Relaxed surfaces of GdAu (Cmcm)

Miller indices refer to the conventional cell with roughly a = 3.9 Å, b = 10.8 Å, c = 4.7 Å. A slab's termination, or an adsorbate's site, needn't be the most stable one. Unless it was free, the lattice is the bulk crystal's, which may come from another functional.

A (131) slab with C added as an adsorbate (8 Au, 1 C and 8 Gd atoms, net moment 0.2 μB), relaxed in RPBE with the first 10 atoms held:
17
Lattice="6.1479 0 0 -2.4799 7.1946 0 0 0 24.8665" pbc="T T F"
Au 0.661 3.624 6.624
Gd 2.278 6.205 7.091
Gd 1.555 1.233 8.496
Au 4.618 1.497 8.762
Au 2.78 4.043 8.985
Gd -0.347 4.489 9.213
Gd 2.742 6.466 10.802
Au -0.332 6.894 11.146
Au 0.297 2.189 11.22
Gd 3.371 2.617 11.565
Gd 0.606 4.533 13.309
Au 3.676 5.151 13.332
Au 4.285 0.28 13.525
Gd 1.164 0.772 13.884
C 2.144 2.871 13.879
Gd 3.871 2.829 15.22
Au -0.711 5.548 15.785

A (131) slab (8 Au and 8 Gd atoms), relaxed in RPBE with the first 10 atoms held:
16
Lattice="6.1479 0 0 -2.4799 7.1946 0 0 0 24.8665" pbc="T T F"
Au 0.661 3.624 6.624
Gd 2.278 6.205 7.091
Gd 1.555 1.233 8.496
Au 4.618 1.497 8.762
Au 2.78 4.043 8.985
Gd -0.347 4.489 9.213
Gd 2.742 6.466 10.802
Au -0.332 6.894 11.146
Au 0.297 2.189 11.22
Gd 3.371 2.617 11.565
Gd 0.302 4.588 13.164
Au 3.329 5.023 13.391
Au 3.973 0.385 13.587
Gd 0.884 0.646 13.861
Gd 3.828 2.847 15.276
Au -0.751 5.458 15.743
